Relaxed point defects in Ni2Si3 (P63/mmc)

Each is one defect in a periodic cell, named by the atoms that it adds and removes. Nearby atoms may have rearranged, and its site needn't be the most stable one. Unless it was free, the lattice is the bulk crystal's, which may come from another functional.

Zr in place of one Ni atom (Ni27Si42Zr), relaxed in r2SCAN:
70
Lattice="7.3129 6.3331 0 1.8282 -9.4997 0 0 0 -11.0774" pbc="T T T"
Si 1.838 -5.136 -10.587
Si 7.185 -2.173 -10.587
Si 1.946 0.976 -10.587
Si 5.529 -5.242 -10.373
Si 5.432 1.076 -10.373
Si 7.321 4.166 -10.373
Si 3.656 -2.111 -10.32
Ni 3.639 -4.284 -9.485
Ni 7.396 -4.157 -9.498
Ni 1.784 -1.01 -9.485
Ni 5.547 -1.04 -9.485
Ni 7.327 2.007 -9.498
Ni 3.559 2.151 -9.498
Zr 1.828 -7.389 -9.381
Si 5.485 3.167 -8.372
Si 1.826 -3.165 -8.285
Si 5.484 -3.169 -8.285
Si 3.659 0.001 -8.285
Si 3.789 -6.263 -7.923
Si 7.186 0.08 -7.923
Si 7.307 6.183 -7.923
Ni 7.248 -4.281 -7.104
Ni 3.667 -4.165 -7.088
Ni 1.872 -1.094 -7.088
Ni 5.43 -1.075 -7.088
Ni 3.74 2.084 -7.104
Ni 7.294 2.197 -7.104
Ni 1.828 -7.389 -6.956
Si 1.822 -5.237 -6.254
Si 7.281 -2.137 -6.254
Si 1.866 1.041 -6.254
Si 5.46 -5.299 -6.229
Si 3.656 -2.111 -6.201
Si 5.515 1.045 -6.229
Si 7.306 4.254 -6.229
Si 3.66 -4.201 -4.796
Si 7.283 -4.245 -4.807
Si 1.845 -1.069 -4.796
Si 5.465 -1.063 -4.796
Si 3.691 2.096 -4.807
Si 7.308 2.148 -4.807
Si 1.828 -7.389 -4.733
Ni 5.461 -5.302 -3.959
Ni 1.82 -5.243 -3.998
Ni 7.287 -2.136 -3.998
Ni 1.863 1.046 -3.998
Ni 5.518 1.047 -3.959
Ni 7.303 4.255 -3.959
Ni 3.656 -2.111 -3.923
Si 1.825 -9.485 -2.82
Si 3.645 -6.343 -2.82
Si 5.447 -3.197 -2.826
Si 1.821 -3.119 -2.826
Si 3.701 -0.017 -2.826
Si 7.327 -0.005 -2.82
Si 5.485 3.167 -2.823
Ni 1.844 -5.212 -1.706
Ni 7.248 -2.13 -1.706
Ni 1.878 1.009 -1.706
Ni 5.487 -5.289 -1.598
Ni 3.656 -2.111 -1.564
Ni 5.493 1.063 -1.598
Ni 7.302 4.226 -1.598
Si 1.828 -7.389 -0.909
Si 7.318 -4.244 -0.762
Si 3.673 2.126 -0.762
Si 7.291 2.118 -0.762
Si 3.7 -4.203 -0.744
Si 1.823 -1.103 -0.744
Si 5.446 -1.027 -0.744

Zr in place of one Si atom (Ni28Si41Zr), relaxed in r2SCAN:
70
Lattice="7.3129 6.3331 0 1.8282 -9.4997 0 0 0 -11.0774" pbc="T T T"
Si 5.419 -5.327 -10.414
Si 1.818 -5.196 -10.414
Si 3.732 -2.143 -10.414
Si 7.332 -2.118 -10.361
Si 1.813 1.043 -10.361
Si 5.485 1.056 -10.374
Si 7.309 4.242 -10.361
Ni 1.831 -7.251 -9.532
Ni 7.192 -4.289 -9.532
Ni 3.656 -4.222 -9.49
Ni 1.947 -1.127 -9.532
Ni 5.494 -1.046 -9.492
Ni 3.66 2.098 -9.492
Ni 7.3 2.114 -9.492
Si 3.668 -6.347 -8.308
Si 1.811 -3.169 -8.308
Si 5.491 -3.15 -8.308
Zr 0 0 -8.308
Si 3.652 -0.001 -8.308
Si 7.317 -0.003 -8.308
Si 5.486 3.172 -8.308
Ni 1.831 -7.251 -7.084
Ni 7.192 -4.289 -7.084
Ni 3.656 -4.222 -7.126
Ni 1.947 -1.127 -7.084
Ni 5.494 -1.046 -7.124
Ni 3.66 2.098 -7.124
Ni 7.3 2.114 -7.124
Si 7.332 -2.118 -6.255
Si 1.813 1.043 -6.255
Si 7.309 4.242 -6.255
Si 5.419 -5.327 -6.202
Si 1.818 -5.196 -6.202
Si 3.732 -2.143 -6.202
Si 5.485 1.056 -6.242
Si 1.831 -7.342 -4.807
Si 3.656 -4.222 -4.804
Si 7.271 -4.243 -4.807
Si 1.867 -1.081 -4.807
Si 5.516 -1.045 -4.825
Si 3.65 2.079 -4.825
Si 7.288 2.133 -4.825
Ni 7.331 -2.118 -3.957
Ni 1.813 1.043 -3.957
Ni 7.31 4.242 -3.957
Ni 5.452 -5.317 -3.936
Ni 1.811 -5.23 -3.936
Ni 3.706 -2.119 -3.936
Ni 5.485 1.056 -3.948
Si 3.606 -6.346 -2.769
Si 5.521 -3.203 -2.769
Si 1.842 -3.117 -2.769
Si 0 0 -2.769
Si 3.652 -0.004 -2.769
Si 7.319 -0.002 -2.769
Si 5.484 3.173 -2.769
Ni 5.452 -5.317 -1.603
Ni 1.811 -5.23 -1.603
Ni 3.706 -2.119 -1.603
Ni 7.331 -2.118 -1.581
Ni 1.813 1.043 -1.581
Ni 5.485 1.056 -1.591
Ni 7.31 4.242 -1.581
Si 1.831 -7.342 -0.732
Si 3.656 -4.222 -0.735
Si 7.271 -4.243 -0.732
Si 1.867 -1.081 -0.732
Si 5.516 -1.045 -0.714
Si 3.65 2.079 -0.714
Si 7.288 2.133 -0.714
